Relaxed crystal structures

BaO (Fm-3m), relaxed in LDA:
{"group": "Fm-3m", "cell": {"a": 5.434}, "sites": [["Ba", "4a", 0, 0, 0], ["O", "4b", 0.5, 0.5, 0.5]]}

Ba4O3(O2) (R-3m), relaxed in r2SCAN:
{"group": "R-3m", "cell": {"a": 8.165, "c": 9.81}, "sites": [["Ba", "9d", 0.5, 0, 0.5], ["Ba", "3b", 0, 0, 0.5], ["O", "9e", 0.5, 0, 0], ["O", "6c", 0, 0, 0.074]]}

Ba16O15(O2) (R-3m), no spin, relaxed in r2SCAN:
{"group": "R-3m", "cell": {"a": 15.811, "c": 9.656}, "sites": [["Ba", "18h", 0.088, -0.088, 0.1697], ["Ba", "18g", 0.2488, 0, 0.5], ["Ba", "3b", 0, 0, 0.5], ["Ba", "9d", 0.5, 0, 0.5], ["O", "9e", 0.5, 0, 0], ["O", "18h", -0.0854, 0.0854, 0.3394], ["O", "18f", 0.2498, 0, 0], ["O", "6c", 0, 0, 0.0757]]}

Ba16O15(O2) (I4/mmm), no spin, relaxed in r2SCAN:
{"group": "I4/mmm", "cell": {"a": 11.024, "c": 11.391}, "sites": [["Ba", "4d", 0, 0.5, 0.25], ["Ba", "4e", 0, 0, 0.2247], ["Ba", "8f", 0.25, 0.25, 0.25], ["Ba", "8i", 0.2563, 0, 0], ["Ba", "8j", 0.2526, 0.5, 0], ["O", "2a", 0, 0, 0], ["O", "4c", 0, 0.5, 0], ["O", "4e", 0, 0, 0.4369], ["O", "8h", 0.2519, 0.2519, 0], ["O", "16n", 0, 0.2528, 0.2454]]}

Ba16O15(O2) (I4/mmm), relaxed in r2SCAN:
{"group": "I4/mmm", "cell": {"a": 11.023, "c": 11.392}, "sites": [["Ba", "4d", 0, 0.5, 0.25], ["Ba", "4e", 0, 0, 0.2247], ["Ba", "8f", 0.25, 0.25, 0.25], ["Ba", "8i", 0.2563, 0, 0], ["Ba", "8j", 0.2525, 0.5, 0], ["O", "2a", 0, 0, 0], ["O", "4c", 0, 0.5, 0], ["O", "4e", 0, 0, 0.4369], ["O", "8h", 0.2519, 0.2519, 0], ["O", "16n", 0, 0.2528, 0.2454]]}

Ba20O19(O2) (I4/m), relaxed in r2SCAN:
{"group": "I4/m", "cell": {"a": 12.336, "c": 11.338}, "sites": [["Ba", "8h", 0.199, 0.0984, 0], ["Ba", "8h", 0.2942, 0.3965, 0], ["Ba", "4c", 0, 0.5, 0], ["Ba", "4e", 0, 0, 0.2758], ["Ba", "16i", 0.0992, 0.2988, 0.2509], ["O", "4e", 0, 0, 0.0633], ["O", "2b", 0, 0, 0.5], ["O", "8h", 0.0984, 0.2984, 0], ["O", "8h", 0.3965, 0.1984, 0], ["O", "16i", 0.2031, 0.1019, 0.2555], ["O", "4d", 0, 0.5, 0.25]]}

Ba8O7(O2) (P4/mbm), relaxed in r2SCAN:
{"group": "P4/mbm", "cell": {"a": 8.02, "c": 10.933}, "sites": [["Ba", "4g", 0.275, 0.775, 0], ["Ba", "4f", 0, 0.5, 0.2559], ["Ba", "4e", 0, 0, 0.2475], ["Ba", "4h", 0.2494, 0.7494, 0.5], ["O", "4g", 0.0631, 0.5631, 0], ["O", "2a", 0, 0, 0], ["O", "8k", 0.2567, 0.7567, 0.2528], ["O", "2b", 0, 0, 0.5], ["O", "2c", 0, 0.5, 0.5]]}

Ba8O7(O2) (I4/mmm), relaxed in r2SCAN:
{"group": "I4/mmm", "cell": {"a": 11.341, "c": 10.939}, "sites": [["Ba", "8i", 0.228, 0, 0], ["Ba", "8j", 0.2448, 0.5, 0], ["Ba", "4d", 0, 0.5, 0.25], ["Ba", "4e", 0, 0, 0.2642], ["Ba", "8f", 0.25, 0.25, 0.25], ["O", "8i", 0.437, 0, 0], ["O", "2a", 0, 0, 0], ["O", "2b", 0, 0, 0.5], ["O", "8h", 0.2491, 0.2491, 0], ["O", "16n", 0, 0.2478, 0.2539]]}

Ba27O26(O2) (I4/mmm), relaxed in r2SCAN:
{"group": "I4/mmm", "cell": {"a": 11.723, "c": 16.865}, "sites": [["Ba", "4e", 0, 0, 0.1863], ["Ba", "2b", 0, 0, 0.5], ["Ba", "8h", 0.1642, 0.1642, 0], ["Ba", "16m", 0.1696, 0.1696, 0.3361], ["Ba", "16n", 0, 0.3319, 0.1676], ["Ba", "8j", 0.165, 0.5, 0], ["O", "4e", 0, 0, 0.0427], ["O", "4e", 0, 0, 0.3412], ["O", "16m", 0.1679, 0.1679, 0.1695], ["O", "8h", 0.3293, 0.3293, 0], ["O", "8i", 0.3318, 0, 0], ["O", "16n", 0, 0.3337, 0.3339]]}
